Relaxed crystal structures

Tm3Cu4Sn4 (C2/m), relaxed in r2SCAN:
{"group": "C2/m", "cell": {"a": 15.953, "b": 4.386, "c": 6.893, "beta": 114.55}, "sites": [["Tm", "2a", 0, 0, 0], ["Tm", "4i", 0.1302, 0, 0.6464], ["Cu", "4i", 0.3137, 0, 0.6187], ["Cu", "4i", 0.3434, 0, 0.022], ["Sn", "4i", 0.2174, 0, 0.1971], ["Sn", "4i", 0.4883, 0, 0.6917]]}

Tm3Cu4Ge4 (Immm), relaxed in r2SCAN:
{"group": "Immm", "cell": {"a": 13.685, "b": 6.574, "c": 4.124}, "sites": [["Tm", "2d", 0.5, 0, 0.5], ["Tm", "4e", 0.13, 0, 0], ["Cu", "8n", 0.3303, 0.1903, 0], ["Ge", "4f", 0.2167, 0.5, 0], ["Ge", "4h", 0, 0.1921, 0.5]]}

Tm3Cu4Si4 (Immm), relaxed in r2SCAN:
{"group": "Immm", "cell": {"a": 13.46, "b": 6.466, "c": 4.068}, "sites": [["Tm", "2d", 0.5, 0, 0.5], ["Tm", "4e", 0.1296, 0, 0], ["Cu", "8n", 0.3305, 0.1913, 0], ["Si", "4f", 0.2161, 0.5, 0], ["Si", "4h", 0, 0.1854, 0.5]]}

La3Cu4Ge4 (Immm), relaxed in r2SCAN:
{"group": "Immm", "cell": {"a": 14.522, "b": 6.801, "c": 4.416}, "sites": [["La", "2d", 0.5, 0, 0.5], ["La", "4e", 0.1369, 0, 0], ["Cu", "8n", 0.3385, 0.1806, 0], ["Ge", "4f", 0.2155, 0.5, 0], ["Ge", "4h", 0, 0.1839, 0.5]]}

Th3Cu4Sn4 (Immm), relaxed in r2SCAN:
{"group": "Immm", "cell": {"a": 14.995, "b": 6.948, "c": 4.648}, "sites": [["Th", "2d", 0.5, 0, 0.5], ["Th", "4e", 0.1343, 0, 0], ["Cu", "8n", 0.3329, 0.1825, 0], ["Sn", "4f", 0.2146, 0.5, 0], ["Sn", "4h", 0, 0.2013, 0.5]]}

Tm3Cu4Ga4 (Immm), relaxed in r2SCAN:
{"group": "Immm", "cell": {"a": 13.631, "b": 6.694, "c": 4.16}, "sites": [["Tm", "2d", 0.5, 0, 0.5], ["Tm", "4e", 0.1281, 0, 0], ["Cu", "8n", 0.3279, 0.1868, 0], ["Ga", "4f", 0.2194, 0.5, 0], ["Ga", "4h", 0, 0.1883, 0.5]]}

Tm3Cu4Si4 (Immm), no spin, relaxed in r2SCAN:
{"group": "Immm", "cell": {"a": 3.973, "b": 3.918, "c": 23.577}, "sites": [["Tm", "2a", 0, 0, 0], ["Tm", "4j", 0.5, 0, 0.1486], ["Cu", "4i", 0, 0, 0.2507], ["Cu", "4j", 0.5, 0, 0.4041], ["Si", "4i", 0, 0, 0.4501], ["Si", "4j", 0.5, 0, 0.3073]]}

TmCuSi (P-6m2), no spin, relaxed in r2SCAN:
{"group": "P-6m2", "cell": {"a": 3.978, "c": 3.933}, "sites": [["Tm", "1a", 0, 0, 0], ["Cu", "1d", "1/3", "2/3", 0.5], ["Si", "1f", "2/3", "1/3", 0.5]]}

Tm3Cu4Si4 (Immm), relaxed in r2SCAN:
{"group": "Immm", "cell": {"a": 3.973, "b": 3.918, "c": 23.572}, "sites": [["Tm", "2a", 0, 0, 0], ["Tm", "4j", 0.5, 0, 0.1486], ["Cu", "4i", 0, 0, 0.2506], ["Cu", "4j", 0.5, 0, 0.4041], ["Si", "4i", 0, 0, 0.4501], ["Si", "4j", 0.5, 0, 0.3073]]}

Ca3Cu4Ge4 (Immm), relaxed in PBEsol:
{"group": "Immm", "cell": {"a": 13.705, "b": 6.685, "c": 4.221}, "sites": [["Ca", "2d", 0.5, 0, 0.5], ["Ca", "4e", 0.1279, 0, 0], ["Cu", "8n", 0.3291, 0.1869, 0], ["Ge", "4f", 0.221, 0.5, 0], ["Ge", "4h", 0, 0.1867, 0.5]]}

Hf3Cu4Sn4 (C2/m), relaxed in r2SCAN:
{"group": "C2/m", "cell": {"a": 15.196, "b": 4.149, "c": 6.733, "beta": 109.64}, "sites": [["Hf", "2a", 0, 0, 0], ["Hf", "4i", 0.1147, 0, 0.6582], ["Cu", "4i", 0.2905, 0, 0.5945], ["Cu", "4i", 0.369, 0, 0.0278], ["Sn", "4i", 0.2245, 0, 0.1759], ["Sn", "4i", 0.4661, 0, 0.6789]]}

Lu3Cu4Sn4 (C2/m), relaxed in r2SCAN:
{"group": "C2/m", "cell": {"a": 15.873, "b": 4.37, "c": 6.897, "beta": 114.6}, "sites": [["Lu", "2a", 0, 0, 0], ["Lu", "4i", 0.1297, 0, 0.65], ["Cu", "4i", 0.3106, 0, 0.6146], ["Cu", "4i", 0.3456, 0, 0.0222], ["Sn", "4i", 0.2178, 0, 0.1942], ["Sn", "4i", 0.486, 0, 0.6898]]}
